Relaxed structures: Pm-3m SrZrO3(110) on P42/nmc HfO2(100)

3 cells of SrZrO3(110) on 4 of HfO2(100), with [1-11] along [010]; the film is strained by +1.6% and −0.6% in the plane and −0.2% along its normal. The learned potential PET-MAD placed the film on the substrate, for up to three pairs of terminations. DFT then relaxed up to 6 Å on each side of the interface, with the rest of the substrate held and the rest of the film rigid, and the same atoms of each slab alone.

The interface (44 Hf, 151 O, 21 Sr and 21 Zr atoms), relaxed in r2SCAN+rVV10:
237
Lattice="7.1284 0 0 0 10.3046 0 0 0 53.76" pbc="T T F"
O 1.782 0.911 7.375
O 5.346 0.911 7.375
O 1.781 3.343 7.441
O 5.345 3.343 7.441
O 1.782 6.063 7.375
O 5.346 6.063 7.375
O 1.781 8.495 7.441
O 5.345 8.495 7.441
Hf -0.001 2.046 7.716
Hf 3.564 2.046 7.716
Hf -0.001 7.199 7.716
Hf 3.564 7.199 7.716
Hf 1.782 4.676 8.98
Hf 5.347 4.676 8.98
Hf 1.782 9.829 8.98
Hf 5.347 9.829 8.98
O 0.001 0.693 9.227
O 3.565 0.693 9.227
O 0.001 5.846 9.227
O 3.565 5.846 9.227
O 3.563 3.313 9.274
O 7.128 3.313 9.274
O 3.563 8.465 9.274
O 7.128 8.465 9.274
O 1.781 4.135 11.04
O 5.345 4.135 11.04
O 1.781 9.288 11.04
O 5.345 9.288 11.04
O 1.783 1.568 11.197
O 5.347 1.568 11.197
Hf 0.002 2.522 11.207
Hf 3.566 2.522 11.207
O 1.783 6.72 11.197
O 5.347 6.72 11.197
Hf 0.002 7.675 11.207
Hf 3.566 7.675 11.207
Hf 1.782 0 12.88
Hf 5.346 0 12.88
O 0 1.038 12.88
O 3.564 1.038 12.88
O 0 3.615 12.88
O 3.564 3.615 12.88
Hf 1.782 5.152 12.88
Hf 5.346 5.152 12.88
O 0 6.191 12.88
O 3.564 6.191 12.88
O 0 8.767 12.88
O 3.564 8.767 12.88
O 1.782 1.538 14.662
O 5.346 1.538 14.662
Hf 0 2.576 14.662
Hf 3.564 2.576 14.662
O 1.782 4.114 14.662
O 5.346 4.114 14.662
O 1.782 6.69 14.662
O 5.346 6.69 14.662
Hf 0 7.729 14.662
Hf 3.564 7.729 14.662
O 1.782 9.266 14.662
O 5.346 9.266 14.662
Hf 1.782 0 16.444
Hf 5.346 0 16.444
O 0 1.038 16.444
O 3.564 1.038 16.444
O 0 3.615 16.444
O 3.564 3.615 16.444
Hf 1.782 5.152 16.444
Hf 5.346 5.152 16.444
O 0 6.191 16.444
O 3.564 6.191 16.444
O 0 8.767 16.444
O 3.564 8.767 16.444
O 1.782 1.538 18.226
O 5.346 1.538 18.226
Hf 0 2.576 18.226
Hf 3.564 2.576 18.226
O 1.782 4.114 18.226
O 5.346 4.114 18.226
O 1.782 6.69 18.226
O 5.346 6.69 18.226
Hf 0 7.729 18.226
Hf 3.564 7.729 18.226
O 1.782 9.266 18.226
O 5.346 9.266 18.226
Hf 1.782 0 20.008
Hf 5.346 0 20.008
O 0 1.038 20.008
O 3.564 1.038 20.008
O 0 3.615 20.008
O 3.564 3.615 20.008
Hf 1.782 5.152 20.008
Hf 5.346 5.152 20.008
O 0 6.191 20.008
O 3.564 6.191 20.008
O 0 8.767 20.008
O 3.564 8.767 20.008
O 1.797 1.643 21.599
Hf 3.553 7.721 21.747
Hf 7.125 7.696 21.7
O 5.289 9.244 21.727
O 5.37 1.515 21.819
Hf 3.592 2.55 21.767
Hf 0.004 2.578 21.784
O 5.354 4.16 21.83
O 1.764 6.679 21.788
O 1.823 9.278 21.768
O 1.758 4.122 21.881
O 5.346 6.697 21.996
O 7.119 8.763 23.416
O 0.19 0.95 23.49
O 3.501 0.95 23.539
O 3.52 8.682 23.546
Hf 5.394 10.258 23.527
O 3.684 3.518 23.63
O 6.99 3.53 23.698
Hf 1.822 9.961 23.738
Hf 1.772 4.853 23.754
O 3.352 6.059 23.95
Hf 5.255 4.97 24.001
O 0.137 6.037 24.022
O 5.47 1.333 25.135
O 5.336 9.001 25.098
Hf 0.235 2.195 25.225
Hf 6.851 7.722 25.181
Hf 3.662 2.24 25.286
O 1.658 8.567 25.254
O 1.851 3.623 25.443
Hf 3.571 7.748 25.415
O 5.231 6.467 25.521
O 1.9 0.977 25.55
O 5.081 3.852 25.795
O 2.544 6.513 26.898
O 6.81 8.021 27.148
O 3.901 8.911 27.091
O 7.082 2.278 27.203
O 3.892 2.008 27.407
Zr 5.607 3.501 27.943
Sr 1.934 3.711 28.073
O 6.789 5.112 28.096
Zr 3.2 0.087 28.176
Sr 4.835 6.796 28.19
Zr 1.121 7.116 28.198
Sr 6.815 0.012 28.275
O 1.804 8.946 28.779
O 1.89 1.309 29.315
O 4.197 4.461 29.262
O 4.543 10.089 29.593
O 6.305 2.583 29.713
O 1.747 5.938 29.701
O 6.658 7.621 29.723
O 4.179 7.096 30.909
Zr 0.739 1.851 30.961
Zr 3.176 5.265 30.97
Sr 6.847 5.277 30.988
Zr 5.55 8.71 31.005
O 6.923 10.287 31.032
Sr 4.302 1.903 31.129
O 1.955 3.546 31.105
Sr 1.888 8.659 31.235
O 1.954 0.98 32.465
O 6.707 2.697 32.465
O 4.33 4.415 32.465
O 1.954 6.132 32.465
O 6.707 7.849 32.465
O 4.33 9.567 32.465
Zr 3.142 0.121 33.926
Sr 6.707 0.121 33.926
O 4.33 1.839 33.926
Sr 1.954 3.556 33.926
Zr 5.519 3.556 33.926
O 6.707 5.273 33.926
Zr 0.766 6.991 33.926
Sr 4.33 6.991 33.926
O 1.954 8.708 33.926
O 1.954 0.98 35.386
O 6.707 2.697 35.386
O 4.33 4.415 35.386
O 1.954 6.132 35.386
O 6.707 7.849 35.386
O 4.33 9.567 35.386
O 6.707 0.121 36.847
Zr 0.766 1.839 36.847
Sr 4.33 1.839 36.847
O 1.954 3.556 36.847
Zr 3.142 5.273 36.847
Sr 6.707 5.273 36.847
O 4.33 6.991 36.847
Sr 1.954 8.708 36.847
Zr 5.519 8.708 36.847
O 1.954 0.98 38.308
O 6.707 2.697 38.308
O 4.33 4.415 38.308
O 1.954 6.132 38.308
O 6.707 7.849 38.308
O 4.33 9.567 38.308
Zr 3.142 0.121 39.768
Sr 6.707 0.121 39.768
O 4.33 1.839 39.768
Sr 1.954 3.556 39.768
Zr 5.519 3.556 39.768
O 6.707 5.273 39.768
Zr 0.766 6.991 39.768
Sr 4.33 6.991 39.768
O 1.954 8.708 39.768
O 1.954 0.98 41.229
O 6.707 2.697 41.229
O 4.33 4.415 41.229
O 1.954 6.132 41.229
O 6.707 7.849 41.229
O 4.33 9.567 41.229
Sr 4.438 1.736 42.536
Sr 6.814 5.171 42.536
Sr 2.062 8.606 42.536
O 6.641 0.171 42.693
Zr 0.789 1.825 42.74
O 1.889 3.606 42.693
Zr 3.165 5.26 42.74
O 4.265 7.041 42.693
Zr 5.541 8.695 42.74
O 6.378 2.924 43.797
O 1.626 6.359 43.797
O 4.002 9.794 43.797
O 1.699 1.183 44.429
O 4.075 4.618 44.429
O 6.451 8.053 44.429
Zr 3.302 0.004 45.554
Sr 6.804 0.067 45.629
Zr 5.678 3.438 45.554
Sr 2.051 3.502 45.629
Zr 0.925 6.873 45.554
Sr 4.428 6.937 45.629
O 4.137 1.98 45.724
O 6.513 5.415 45.724
O 1.761 8.85 45.724
O 7.056 2.47 46.48
O 2.303 5.905 46.48
O 4.679 9.34 46.48

The strained slab of Pm-3m SrZrO3(110) alone (63 O, 21 Sr and 21 Zr atoms), relaxed in r2SCAN+rVV10:
105
Lattice="7.1284 0 0 0 10.3046 0 0 0 33.6" pbc="T T F"
O 6.926 2.478 7.17
O 2.174 5.913 7.17
O 4.55 9.347 7.17
O 4.013 1.984 7.933
O 6.391 5.419 7.935
O 1.636 8.855 7.93
Sr 6.677 0.069 8.026
Sr 1.925 3.504 8.027
Sr 4.301 6.938 8.027
Zr 3.172 0.008 8.094
Zr 5.548 3.443 8.095
Zr 0.797 6.879 8.095
O 1.583 1.179 9.226
O 3.959 4.614 9.225
O 6.336 8.05 9.226
O 6.261 2.921 9.845
O 1.511 6.359 9.845
O 3.884 9.79 9.845
O 6.52 0.172 10.945
Zr 0.664 1.828 10.913
O 1.768 3.607 10.943
Zr 3.04 5.263 10.913
O 4.146 7.041 10.945
Zr 5.416 8.698 10.913
Sr 4.304 1.744 11.096
Sr 6.68 5.181 11.095
Sr 1.928 8.615 11.098
O 1.829 0.985 12.417
O 6.582 2.702 12.417
O 4.206 4.419 12.417
O 1.829 6.137 12.417
O 6.582 7.854 12.417
O 4.206 9.572 12.417
Zr 3.017 0.126 13.878
Sr 6.582 0.126 13.878
O 4.206 1.843 13.878
Sr 1.829 3.561 13.878
Zr 5.394 3.561 13.878
O 6.582 5.278 13.878
Zr 0.641 6.995 13.878
Sr 4.206 6.995 13.878
O 1.829 8.713 13.878
O 1.829 0.985 15.338
O 6.582 2.702 15.338
O 4.206 4.419 15.338
O 1.829 6.137 15.338
O 6.582 7.854 15.338
O 4.206 9.572 15.338
O 6.582 0.126 16.799
Zr 0.641 1.843 16.799
Sr 4.206 1.843 16.799
O 1.829 3.561 16.799
Zr 3.017 5.278 16.799
Sr 6.582 5.278 16.799
O 4.206 6.995 16.799
Sr 1.829 8.713 16.799
Zr 5.394 8.713 16.799
O 1.829 0.985 18.259
O 6.582 2.702 18.259
O 4.206 4.419 18.259
O 1.829 6.137 18.259
O 6.582 7.854 18.259
O 4.206 9.572 18.259
Zr 3.017 0.126 19.72
Sr 6.582 0.126 19.72
O 4.206 1.843 19.72
Sr 1.829 3.561 19.72
Zr 5.394 3.561 19.72
O 6.582 5.278 19.72
Zr 0.641 6.995 19.72
Sr 4.206 6.995 19.72
O 1.829 8.713 19.72
O 1.829 0.985 21.181
O 6.582 2.702 21.181
O 4.206 4.419 21.181
O 1.829 6.137 21.181
O 6.582 7.854 21.181
O 4.206 9.572 21.181
Sr 4.313 1.741 22.488
Sr 6.689 5.175 22.488
Sr 1.937 8.61 22.488
O 6.516 0.176 22.645
O 1.764 3.611 22.645
O 4.14 7.046 22.645
Zr 0.664 1.83 22.692
Zr 3.04 5.265 22.692
Zr 5.416 8.7 22.692
O 6.253 2.929 23.749
O 1.501 6.364 23.749
O 3.877 9.798 23.749
O 1.574 1.188 24.381
O 3.95 4.623 24.381
O 6.326 8.058 24.381
Zr 3.176 0.008 25.505
Zr 5.553 3.443 25.505
Zr 0.8 6.878 25.505
Sr 6.679 0.072 25.581
Sr 1.926 3.506 25.581
Sr 4.303 6.941 25.581
O 4.012 1.985 25.675
O 6.388 5.42 25.675
O 1.636 8.855 25.675
O 6.931 2.475 26.432
O 2.178 5.909 26.432
O 4.554 9.344 26.432
